Relaxed surfaces of GeO2 (I-42d)

Miller indices refer to the conventional cell with roughly a = 5.1 Å, c = 7.6 Å. A slab's termination, or an adsorbate's site, needn't be the most stable one. Unless it was free, the lattice is the bulk crystal's, which may come from another functional.

A (101) slab (16 Ge and 32 O atoms), relaxed in r2SCAN with the first 22 atoms held:
48
Lattice="5.1889 0 0 -0.2694 8.8264 0 0 0 30.6793" pbc="T T F"
O 1.932 3.261 12.619
O 4.392 7.674 12.619
Ge 0.269 2.742 12.718
Ge 2.729 7.155 12.718
O 4.526 4.12 13.242
O 1.797 8.533 13.242
Ge 2.864 4.188 13.767
Ge 0.135 8.601 13.767
O -0.029 1.462 13.865
O 2.431 5.875 13.865
O 2.566 3.495 15.34
O -0.163 7.908 15.34
O 2.201 0.219 16.814
O 4.661 4.632 16.814
Ge 2.999 4.113 16.913
Ge 0.269 8.526 16.913
O 4.796 1.078 17.437
O 2.067 5.491 17.437
Ge 3.133 1.146 17.961
Ge 0.404 5.559 17.961
O 2.701 2.833 18.06
O -0.029 7.246 18.06
O 3.472 8.749 7.553
O 4.985 2.229 8.377
O 3.107 6.076 8.746
Ge 3.642 1.199 8.819
Ge 4.027 7.56 8.773
O 0.552 7.246 8.851
O 2.43 2.343 9.276
Ge 0.816 2.859 9.626
Ge 1.602 6.092 9.649
O 0.754 4.589 9.654
O 3.598 8.746 10.052
O 0.02 2.238 11.068
O 2.056 6.467 11.274
O 2.784 0.422 19.506
O 0.098 5.109 19.616
Ge 0.297 6.262 20.938
O 1.975 6.755 20.896
Ge 2.891 8.23 20.868
O 4.259 2.675 21.007
O 4.566 7.745 20.953
O 2.774 0.408 22.258
Ge 3.12 2.115 22.272
O 1.725 3.129 22.276
Ge 0.049 3.5 22.263
O -0.055 5.251 22.315
O 4.232 2.736 23.527

A (101) slab (8 Ge and 16 O atoms), relaxed in r2SCAN with the first 10 atoms held:
24
Lattice="5.0524 0 0 -2.5262 4.5324 0 0 0 29.2049" pbc="T T F"
Ge 2.526 1.716 11.243
O 1.776 0.231 11.768
Ge 0 3.279 12.292
O 3.789 2.079 12.391
O 0.75 3.356 13.865
O 1.263 0.1 15.34
Ge 0 3.433 15.438
O -0.75 1.948 15.963
Ge 0 0.463 16.487
O 1.263 3.796 16.586
O 3.784 1.238 6.917
Ge 2.509 4.517 6.951
O 1.727 3.046 7.558
O 1.277 0.332 8.113
Ge 2.519 1.569 8.091
O 3.268 1.629 9.654
O 1.251 2.903 11.121
O 0.775 0.538 18.036
O 3.846 1.821 19.52
Ge 0.06 0.623 19.639
O 1.833 3.661 20.126
O 1.349 0.97 20.748
Ge 2.597 2.195 20.72
O 3.398 2.308 22.249

A (310) slab (14 Ge and 28 O atoms), relaxed in r2SCAN with the first 16 atoms held:
42
Lattice="7.5263 0 0 -3.7631 7.9885 0 0 0 25.5584" pbc="T T F"
O 2.822 4.307 10.62
O 4.704 2.234 10.77
Ge 0 6.391 11.257
O 0.941 2.559 11.743
O 6.585 0.486 11.893
Ge 1.882 3.994 12.055
O -0.941 7.502 12.218
O 0.941 5.43 12.368
Ge 0 1.598 12.854
O 4.704 5.754 13.341
O 2.822 3.682 13.491
Ge -1.882 7.19 13.653
O -0.941 2.709 13.815
O 0.941 0.637 13.966
Ge 3.763 4.793 14.452
O 4.704 0.961 14.938
O 1.02 0.791 7.185
O 3.063 6.295 7.296
Ge -3.033 7.059 7.445
O -1.5 6.21 7.757
O 0.014 3.621 8.108
Ge 0.669 2.011 8.438
O 4.725 3.83 8.524
Ge -1.282 4.705 8.672
O 2.337 2.119 9.006
O 6.94 1.079 9.254
Ge 3.627 3.102 9.669
O 0.947 7.387 10.152
O -0.934 5.231 10.316
Ge 5.69 0.818 10.45
O -1.014 6.911 15.109
Ge 5.746 2.379 15.293
O 0.817 4.077 15.307
O 4.73 3.783 15.555
O 2.89 5.862 15.553
Ge 3.551 0.175 16.019
Ge 1.411 5.384 16.405
O -0.54 2.034 16.541
Ge 1.108 2.734 16.502
O 2.375 1.429 16.594
O 0.689 6.92 16.994
O 1.572 4.062 17.652

A (112) slab (10 Ge and 20 O atoms), relaxed in r2SCAN with the first 12 atoms held:
30
Lattice="5.1889 0 0 0 7.1451 0 0 0 26.8547" pbc="T T F"
O 2.297 2.149 12.132
O 4.891 6.783 12.132
O 4.392 3.935 12.658
O 1.797 4.996 12.658
Ge 2.729 3.573 13.043
Ge 0.135 5.359 13.043
O 2.431 3.21 14.723
O 5.026 5.721 14.723
O 1.932 0.363 15.249
O 4.526 1.424 15.249
Ge 0.269 0 15.633
Ge 2.864 1.786 15.633
O 4.521 7.037 7.017
O 1.48 5.032 7.413
O 4.159 4.015 7.578
Ge 5.003 5.654 7.749
Ge 2.572 3.994 8.154
O 2.051 3.061 9.478
O 4.842 5.651 9.561
O 1.702 0.298 10.108
O 4.301 1.427 10.111
Ge 0.012 7.101 10.439
Ge 2.631 1.713 10.476
O 4.402 4.052 16.605
O 0.009 6.7 17.316
O 2.573 2.136 17.353
Ge 3.171 3.707 17.845
Ge 0.158 5.007 17.77
O 1.844 4.805 18.034
O 4.313 4.339 19.084
